Relaxed structures from a DFT study of Re on Co's site at the basal ⟨a⟩ edge dislocation in Co (P63/mmc)

They can include metastable forms and reference structures, such as a clean host or a free molecule. Learned potentials proposed many of the starting structures, and made any amorphous part.

The defect in the perfect supercell (Co255Re, net moment 418.1 μB), relaxed in RPBE with the first 22 atoms held:
256
Lattice="20.1267 0 0 10.0633 16.312 0 0 0 8.7151" pbc="T T T"
Co 8.805 6.117 0.726
Co 11.321 6.117 0.726
Co 18.869 10.195 0.726
Co 21.385 10.195 0.726
Co 10.063 0 1.453
Co 10.063 4.078 1.453
Co 20.127 12.234 1.453
Co 10.063 2.039 2.905
Co 10.063 6.117 2.905
Co 20.127 10.195 2.905
Co 20.126 14.273 2.905
Co 8.805 6.117 5.084
Co 11.321 6.117 5.084
Co 18.869 10.195 5.084
Co 21.385 10.195 5.084
Co 10.063 0 5.81
Co 10.063 4.078 5.81
Co 20.127 12.234 5.81
Co 10.063 2.039 7.263
Co 10.063 6.117 7.263
Co 20.127 10.195 7.263
Co 20.126 14.273 7.263
Co 3.783 2.041 0.727
Co 6.295 2.04 0.726
Co 8.807 2.04 0.726
Co 11.321 2.04 0.726
Co 13.833 2.04 0.726
Co 16.346 2.04 0.727
Co 1.279 2.055 0.719
Co 18.851 2.052 0.718
Co 3.775 6.118 0.727
Co 6.291 6.118 0.727
Co 13.837 6.118 0.727
Co 16.352 6.118 0.727
Co 18.869 6.116 0.727
Co 21.385 6.116 0.727
Co 6.289 10.194 0.727
Co 8.806 10.197 0.728
Co 11.322 10.196 0.728
Co 13.838 10.194 0.727
Co 16.354 10.194 0.727
Co 23.9 10.194 0.727
Co 11.341 14.259 0.717
Co 13.847 14.271 0.727
Co 16.359 14.272 0.726
Co 18.871 14.272 0.726
Co 21.384 14.272 0.726
Co 23.897 14.272 0.726
Co 26.409 14.271 0.727
Co 28.914 14.26 0.719
Re 0.001 0 1.454
Co 2.551 -0.001 1.452
Co 5.046 0 1.451
Co 7.554 0 1.452
Co 12.572 0 1.452
Co 15.08 0 1.451
Co 17.578 0 1.452
Co 2.519 4.083 1.455
Co 5.033 4.08 1.452
Co 7.548 4.079 1.452
Co 12.577 4.079 1.452
Co 15.091 4.079 1.451
Co 17.606 4.083 1.454
Co 20.125 4.069 1.452
Co 5.03 8.156 1.452
Co 7.547 8.156 1.452
Co 10.062 8.156 1.452
Co 12.577 8.156 1.452
Co 15.094 8.156 1.452
Co 17.61 8.155 1.452
Co 20.125 8.156 1.452
Co 22.641 8.155 1.452
Co 7.542 12.229 1.455
Co 10.062 12.241 1.452
Co 12.582 12.229 1.455
Co 15.097 12.232 1.452
Co 17.612 12.233 1.452
Co 22.64 12.233 1.452
Co 25.155 12.232 1.451
Co 2.516 2.035 2.905
Co 5.036 2.04 2.905
Co 7.55 2.039 2.905
Co 12.578 2.039 2.905
Co 15.092 2.04 2.905
Co 17.613 2.034 2.905
Co 20.127 2.052 2.928
Co 5.032 6.117 2.906
Co 7.548 6.117 2.906
Co 12.579 6.117 2.906
Co 15.095 6.116 2.906
Co 17.611 6.117 2.906
Co 20.127 6.116 2.906
Co 22.643 6.117 2.906
Co 7.548 10.195 2.907
Co 10.064 10.196 2.906
Co 12.58 10.195 2.907
Co 15.095 10.195 2.906
Co 17.611 10.194 2.906
Co 22.643 10.195 2.905
Co 25.159 10.195 2.906
Co 10.064 14.259 2.928
Co 12.579 14.278 2.905
Co 15.099 14.272 2.905
Co 17.613 14.273 2.905
Co 22.641 14.273 2.905
Co 25.156 14.272 2.905
Co 27.676 14.277 2.905
Co 3.783 0 3.631
Co 6.294 0 3.631
Co 8.806 0 3.632
Co 11.319 0 3.632
Co 13.83 0 3.631
Co 16.342 -0.001 3.631
Co 3.775 4.075 3.631
Co 6.289 4.078 3.631
Co 8.804 4.078 3.631
Co 11.32 4.078 3.631
Co 13.835 4.078 3.63
Co 16.35 4.075 3.63
Co 18.863 4.082 3.632
Co 21.387 4.082 3.632
Co 6.288 8.156 3.63
Co 8.804 8.156 3.631
Co 11.319 8.156 3.631
Co 13.836 8.155 3.63
Co 16.351 8.156 3.63
Co 18.868 8.156 3.631
Co 21.383 8.156 3.631
Co 23.899 8.157 3.63
Co 8.8 12.229 3.632
Co 11.324 12.228 3.633
Co 13.838 12.236 3.631
Co 16.353 12.233 3.631
Co 18.868 12.233 3.631
Co 21.383 12.234 3.631
Co 23.898 12.233 3.63
Co 26.413 12.236 3.631
Co 1.275 -0.002 3.658
Co 28.914 16.31 3.657
Co 1.263 2.04 5.091
Co 3.778 2.04 5.084
Co 6.293 2.04 5.084
Co 8.807 2.04 5.084
Co 11.321 2.04 5.084
Co 13.835 2.039 5.083
Co 16.351 2.039 5.083
Co 18.866 2.04 5.091
Co 3.775 6.118 5.084
Co 6.29 6.118 5.084
Co 13.837 6.117 5.084
Co 16.352 6.117 5.084
Co 18.869 6.117 5.086
Co 21.384 6.117 5.086
Co 6.289 10.195 5.084
Co 8.806 10.195 5.086
Co 11.321 10.195 5.086
Co 13.838 10.195 5.084
Co 16.354 10.195 5.084
Co 23.9 10.195 5.084
Co 11.326 14.272 5.092
Co 13.841 14.272 5.084
Co 16.356 14.272 5.084
Co 18.871 14.272 5.084
Co 21.384 14.273 5.083
Co 23.899 14.273 5.084
Co 26.414 14.272 5.084
Co 28.929 14.272 5.092
Co 0 0 5.812
Co 2.528 0 5.811
Co 5.038 0 5.809
Co 7.55 0 5.81
Co 12.575 0 5.809
Co 15.087 0 5.809
Co 17.598 0 5.811
Co 2.517 4.08 5.809
Co 5.032 4.079 5.809
Co 7.547 4.079 5.81
Co 12.577 4.078 5.809
Co 15.092 4.078 5.809
Co 17.607 4.079 5.809
Co 20.125 4.075 5.808
Co 5.03 8.156 5.809
Co 7.546 8.156 5.809
Co 10.062 8.155 5.809
Co 12.578 8.156 5.809
Co 15.094 8.156 5.809
Co 17.61 8.155 5.809
Co 20.125 8.156 5.809
Co 22.641 8.156 5.809
Co 7.544 12.232 5.81
Co 10.062 12.236 5.808
Co 12.58 12.232 5.81
Co 15.095 12.233 5.809
Co 17.611 12.233 5.809
Co 22.641 12.233 5.809
Co 25.156 12.233 5.809
Co 2.523 2.041 7.262
Co 5.037 2.041 7.262
Co 7.551 2.04 7.262
Co 12.577 2.04 7.262
Co 15.091 2.04 7.262
Co 17.605 2.041 7.262
Co 20.128 2.037 7.27
Co 5.033 6.117 7.262
Co 7.548 6.118 7.263
Co 12.579 6.117 7.263
Co 15.095 6.117 7.262
Co 17.61 6.118 7.264
Co 20.127 6.117 7.264
Co 22.644 6.118 7.264
Co 7.547 10.194 7.264
Co 10.064 10.195 7.264
Co 12.581 10.193 7.264
Co 15.096 10.194 7.263
Co 17.611 10.194 7.263
Co 22.643 10.194 7.263
Co 25.158 10.195 7.262
Co 10.065 14.275 7.271
Co 12.587 14.271 7.262
Co 15.1 14.271 7.262
Co 17.614 14.272 7.262
Co 22.641 14.272 7.262
Co 25.155 14.272 7.262
Co 27.669 14.271 7.262
Co 1.277 0.001 7.964
Co 3.785 0 7.988
Co 6.295 0 7.988
Co 8.806 0 7.988
Co 11.319 0 7.988
Co 13.83 0 7.988
Co 16.341 0 7.988
Co 18.85 -0.001 7.965
Co 3.773 4.079 7.989
Co 6.29 4.079 7.988
Co 8.805 4.078 7.988
Co 11.319 4.078 7.988
Co 13.835 4.079 7.988
Co 16.351 4.078 7.989
Co 18.867 4.083 7.984
Co 21.383 4.083 7.984
Co 6.288 8.155 7.988
Co 8.804 8.156 7.989
Co 11.32 8.155 7.988
Co 13.836 8.155 7.988
Co 16.351 8.157 7.988
Co 18.867 8.156 7.988
Co 21.383 8.156 7.988
Co 23.899 8.157 7.988
Co 8.804 12.228 7.985
Co 11.32 12.228 7.985
Co 13.837 12.233 7.989
Co 16.353 12.233 7.988
Co 18.868 12.233 7.988
Co 21.383 12.233 7.988
Co 23.898 12.233 7.988
Co 26.414 12.233 7.989
